Relaxed structures from a DFT study of these cases:
- Hf(NO3)4 adsorbed on a full inhibitor layer of butanethiol (bound by BuSH → C4H9* + S* + ½ H2; 2.7 per nm²) on bare W(110)
- the reaction Hf(NO3)4 → HfN4O12* (with its ring open) at a full inhibitor layer of butanethiol (bound by BuSH → C4H9* + S* + ½ H2; 2.7 per nm²) on bare W(110)
- the reaction Hf(NO3)4 → HfN4O12* (with its ring open) at a full inhibitor layer of butanethiol (bound by BuSH → C4H9* + S* + ½ H2; 2.7 per nm²), less one molecule per cell, on bare W(110)
- the reaction [S]* + Hf(NO3)4 → NO3* + [S]Hf(NO3)3* at a full inhibitor layer of butanethiol (bound by BuSH → C4H9* + S* + ½ H2; 2.7 per nm²), less one molecule per cell, on bare W(110)

They can include metastable forms and reference structures, such as a clean host or a free molecule. Learned potentials proposed many of the starting structures, and made any amorphous part.

A slab (C12H27HfN4O12S3W84), relaxed in r2SCAN+rVV10 with the first 42 atoms held:
143
Lattice="12.9382 0 0 -5.9863 11.47 0 0 0 27.5" pbc="T T F"
W 3.862 0.273 6
W 11.586 0.819 6
W 6.373 1.365 6
W 1.159 1.912 6
W 8.883 2.458 6
W 3.669 3.004 6
W -1.545 3.55 6
W 6.179 4.096 6
W 0.965 4.643 6
W 8.69 5.189 6
W 3.476 5.735 6
W -1.738 6.281 6
W 5.986 6.827 6
W 0.772 7.374 6
W 8.497 7.92 6
W 3.283 8.466 6
W -1.931 9.012 6
W 5.793 9.558 6
W 0.579 10.104 6
W -4.635 10.651 6
W 3.09 11.197 6
W 0 0 8.235
W 7.724 0.546 8.235
W 2.51 1.092 8.235
W 10.235 1.639 8.235
W 5.021 2.185 8.235
W -0.193 2.731 8.235
W 7.531 3.277 8.235
W 2.317 3.823 8.235
W 10.042 4.37 8.235
W 4.828 4.916 8.235
W -0.386 5.462 8.235
W 7.338 6.008 8.235
W 2.124 6.554 8.235
W -3.09 7.101 8.235
W 4.635 7.647 8.235
W -0.579 8.193 8.235
W 7.145 8.739 8.235
W 1.931 9.285 8.235
W -3.283 9.832 8.235
W 4.441 10.378 8.235
W -0.772 10.924 8.235
W 3.877 0.244 10.429
W 3.662 2.996 10.436
W -1.566 3.556 10.434
W 0.985 4.631 10.442
W 8.485 7.946 10.442
W 11.591 0.843 10.476
W 6.387 1.369 10.505
W 1.157 1.902 10.458
W 8.88 2.461 10.502
W 6.169 4.108 10.504
W 8.681 5.205 10.499
W 3.461 5.743 10.481
W -1.74 6.278 10.459
W 5.972 6.852 10.502
W 0.769 7.365 10.49
W 3.275 8.462 10.492
W -1.931 8.999 10.451
W 5.794 9.564 10.526
W 0.591 10.094 10.475
W -4.641 10.663 10.496
W 3.109 11.212 10.499
W 2.622 1.11 12.578
W -0.259 2.759 12.598
W 2.307 3.795 12.634
W 4.758 4.836 12.642
W -0.369 5.383 12.599
W -3.12 7.201 12.591
W 1.973 9.2 12.624
W 4.467 10.478 12.65
W -0.772 10.79 12.561
W 0.056 0.064 12.73
W 10.202 1.66 12.734
W 5.035 2.055 12.704
W 7.575 3.344 12.658
W 10.018 4.429 12.696
W 7.366 6.115 12.737
W 2.069 6.436 12.721
W -0.552 8.103 12.717
W 7.699 0.52 12.816
W 4.698 7.608 12.84
W 7.221 8.818 12.777
W -3.27 9.856 12.764
O 3.62 9.089 13.811
O 5.739 3.518 13.924
O 5.571 6.119 13.917
N 6.168 1.151 14.303
S 1.265 2.066 14.325
S -1.734 6.309 14.333
N 5.993 8.483 14.251
O 0.307 11.235 14.346
C 1.17 8.009 14.412
C 9.552 0.439 14.548
H -2.486 10.295 14.517
H 10.592 2.433 14.552
S 8.338 4.687 14.576
C -4.778 10.08 14.567
H 2.352 6.077 14.702
H 0.082 8.132 14.694
H 1.586 8.954 14.811
H -5.429 10.981 14.764
H 8.524 0.225 14.902
H 4.136 11.016 14.864
H 7.673 9.31 15.169
C -3.421 10.312 15.219
C 10.088 1.659 15.259
C 1.732 6.867 15.265
O 6.564 1.677 15.536
O 5.794 8.583 15.458
H -3.343 11.342 15.581
H 9.263 2.245 15.666
H 0.907 6.267 15.658
H 11.967 0.825 15.868
Hf 6.341 3.638 15.873
H -3.199 8.296 15.912
H 3.517 7.856 15.979
H -0.843 3.346 16.132
O 4.324 4.456 16.053
H -0.938 9.431 16.101
C 11.151 1.404 16.316
C -3.091 9.307 16.317
C 2.651 7.337 16.395
C -1.263 2.703 16.911
H 3.029 6.45 16.906
H 1.585 9.165 16.948
C -1.697 9.516 16.884
H 10.707 0.773 17.093
N 3.996 3.773 17.112
H -3.845 9.415 17.104
H -1.591 10.511 17.324
O 7.844 3.187 17.425
H 10.871 3.253 17.405
O 6.891 5.119 17.429
C 1.926 8.228 17.397
O 4.945 3.012 17.518
H -0.479 2.516 17.645
O 2.923 3.848 17.623
H -1.472 8.78 17.656
H 1.053 7.723 17.818
N 7.756 4.347 17.997
H 2.593 8.487 18.221
O 8.413 4.667 18.936

A slab (C12H27NO3S2W84), relaxed in r2SCAN+rVV10 with the first 42 atoms held:
129
Lattice="12.9382 0 0 -5.9863 11.47 0 0 0 27.5" pbc="T T F"
W 3.862 0.273 6
W 11.586 0.819 6
W 6.373 1.365 6
W 1.159 1.912 6
W 8.883 2.458 6
W 3.669 3.004 6
W -1.545 3.55 6
W 6.179 4.096 6
W 0.965 4.643 6
W 8.69 5.189 6
W 3.476 5.735 6
W -1.738 6.281 6
W 5.986 6.827 6
W 0.772 7.374 6
W 8.497 7.92 6
W 3.283 8.466 6
W -1.931 9.012 6
W 5.793 9.558 6
W 0.579 10.104 6
W -4.635 10.651 6
W 3.09 11.197 6
W 0 0 8.235
W 7.724 0.546 8.235
W 2.51 1.092 8.235
W 10.235 1.639 8.235
W 5.021 2.185 8.235
W -0.193 2.731 8.235
W 7.531 3.277 8.235
W 2.317 3.823 8.235
W 10.042 4.37 8.235
W 4.828 4.916 8.235
W -0.386 5.462 8.235
W 7.338 6.008 8.235
W 2.124 6.554 8.235
W -3.09 7.101 8.235
W 4.635 7.647 8.235
W -0.579 8.193 8.235
W 7.145 8.739 8.235
W 1.931 9.285 8.235
W -3.283 9.832 8.235
W 4.441 10.378 8.235
W -0.772 10.924 8.235
W 3.895 0.25 10.446
W -1.568 3.552 10.44
W 0.967 4.638 10.439
W 11.59 0.836 10.468
W 6.387 1.358 10.456
W 1.162 1.919 10.472
W 8.875 2.44 10.462
W 3.669 3 10.517
W 6.155 4.07 10.518
W 8.669 5.19 10.466
W 3.459 5.724 10.506
W -1.756 6.284 10.482
W 5.98 6.817 10.454
W 0.768 7.368 10.496
W 8.495 7.949 10.452
W 3.283 8.452 10.493
W -1.94 8.997 10.465
W 5.801 9.581 10.484
W 0.588 10.088 10.471
W -4.636 10.664 10.485
W 3.105 11.191 10.499
W 2.582 1.006 12.575
W -0.211 2.72 12.593
W 9.992 4.321 12.606
W -0.383 5.386 12.634
W 7.345 6.077 12.615
W 7.152 8.692 12.596
W -0.737 10.903 12.582
W 0.036 0.004 12.742
W 7.72 0.536 12.653
W 10.211 1.649 12.713
W 7.504 3.319 12.675
W 4.829 5.014 12.742
W 2.033 6.448 12.708
W -3.111 7.075 12.665
W 4.622 7.69 12.674
W -0.563 8.187 12.654
W 1.924 9.248 12.706
W 4.498 10.454 12.666
W 4.974 2.096 12.817
W 2.338 3.761 12.796
W -3.258 9.795 12.753
O 6.561 4.675 13.854
O 3.685 9.051 13.868
N 3.964 3.673 13.99
S 1.203 1.891 14.356
S -2.017 5.754 14.388
C 1.075 7.964 14.42
C -4.999 9.893 14.38
C 9.314 0.544 14.486
H 10.525 2.439 14.547
H 8.198 0.482 14.701
O 4.651 2.644 14.685
H 2.294 6.056 14.669
H -0.023 8.04 14.681
H 7.327 9.006 14.715
H -2.726 9.969 14.662
H 7.285 10.763 14.697
H 1.468 8.922 14.843
H 3.729 11.073 14.886
C 9.924 1.712 15.235
C 1.661 6.815 15.249
C -3.735 9.945 15.236
H 9.146 2.384 15.606
H 0.849 6.192 15.633
H -3.76 7.85 15.687
H -3.681 10.914 15.741
H 11.688 0.693 15.876
H 3.368 7.904 15.97
H -0.851 3.165 16.182
H -1.448 8.676 16.19
C -3.605 8.791 16.224
C 10.925 1.343 16.319
C 2.581 7.269 16.384
H 3.07 6.385 16.802
C 11.574 2.57 16.942
C -2.254 8.781 16.922
H -4.414 8.879 16.958
H 10.404 0.752 17.08
H 1.338 8.913 17.097
H 10.826 3.21 17.416
C 1.813 8.004 17.476
H -2.082 9.708 17.474
H -2.177 7.948 17.621
H -0.63 2.288 17.697
H 1.027 7.372 17.897
H 2.479 8.296 18.289

A molecule (HfN3O9S, net moment 1 μB), relaxed in r2SCAN+rVV10:
14
HfN3O9S
S 2.087 -0.96 -1.831
Hf 0.383 -0.222 -0.281
O -0.567 -2.003 0.49
N -1.327 -2.188 -0.55
O -2.098 -3.077 -0.65
O -1.137 -1.282 -1.456
O 1.224 -0.413 1.7
N 1.92 0.684 1.637
O 2.603 1.081 2.516
O 1.772 1.287 0.499
O -0.363 1.475 -1.401
N -1.256 1.824 -0.524
O -1.981 2.75 -0.66
O -1.26 1.045 0.511
